Relaxed structures: R-3m PtCoO2(01-12) on P42/mnm TiO2(100)

4 cells of PtCoO2(01-12) on 5 of TiO2(100), with [2-1-10] along [01-1]; the film is strained by +1.0% and −3.2% in the plane and +0.9% along its normal. The learned potential PET-MAD placed the film on the substrate, for up to three pairs of terminations. DFT then relaxed up to 6 Å on each side of the interface, with the rest of the substrate held and the rest of the film rigid, and the same atoms of each slab alone.

The strained slab of R-3m PtCoO2(01-12) alone (20 Co, 40 O and 20 Pt atoms), relaxed in r2SCAN+rVV10:
80
Lattice="2.9574 4.5875 0 -11.8296 4.5875 0 0 0 24" pbc="T T F"
O -0.162 1.129 6.769
O 1.317 3.422 6.769
O -5.337 4.569 6.769
O -3.858 6.863 6.769
Co -0.341 2.872 7.295
Pt -3.77 3.518 7.328
Co -6.995 4.018 7.295
Pt -10.424 4.665 7.328
Co 1.138 5.165 7.295
Pt -2.292 5.812 7.328
Co -5.516 6.312 7.295
Pt -8.946 6.959 7.328
O -2.134 2.411 7.777
O -8.788 3.558 7.777
O -0.655 4.705 7.777
O -7.31 5.852 7.777
O -0.01 2.66 9.112
O -6.664 3.807 9.112
O 1.469 4.954 9.112
O -5.185 6.101 9.112
Co -1.741 2.158 9.616
Co -8.395 3.305 9.616
Co -0.262 4.452 9.616
Co -6.916 5.599 9.616
Pt -5.067 2.732 9.656
Pt -3.589 5.026 9.656
Pt -10.243 6.173 9.656
Pt -8.764 8.466 9.656
O -3.468 1.654 10.172
O -1.989 3.947 10.172
O -8.643 5.094 10.172
O -7.165 7.388 10.172
O -1.322 1.889 11.463
O 0.157 4.183 11.463
O -6.497 5.33 11.463
O -5.019 7.624 11.463
Pt 0.278 0.811 12
Co -3.049 1.384 12.001
Pt 1.757 3.105 12
Co -1.57 3.678 12.001
Pt -4.898 4.252 12
Co -8.224 4.825 12.001
Pt -3.419 6.546 12
Co -6.746 7.119 12.001
O -3.294 3.17 12.539
O -9.948 4.317 12.539
O -1.815 5.463 12.539
O -8.469 6.61 12.539
O -2.627 1.113 13.816
O -1.148 3.406 13.816
O -7.802 4.553 13.816
O -6.324 6.847 13.816
Pt 0.456 2.322 14.323
Pt -6.198 3.469 14.323
Pt 1.935 4.616 14.323
Pt -4.72 5.763 14.323
Co -2.866 2.893 14.372
Co -9.52 4.04 14.372
Co -1.387 5.187 14.372
Co -8.041 6.334 14.372
O -4.59 2.385 14.887
O -3.111 4.679 14.887
O -9.765 5.826 14.887
O -8.287 8.12 14.887
O -2.461 2.632 16.224
O -9.115 3.779 16.224
O -0.983 4.926 16.224
O -7.637 6.073 16.224
Pt -0.83 1.53 16.654
Co -4.26 2.173 16.694
Pt 0.649 3.824 16.654
Co -2.781 4.467 16.694
Pt -6.005 4.971 16.654
Co -9.435 5.614 16.694
Pt -4.527 7.265 16.654
Co -7.956 7.907 16.694
O -4.444 3.918 17.218
O -11.098 5.065 17.218
O -2.965 6.212 17.218
O -9.62 7.359 17.218
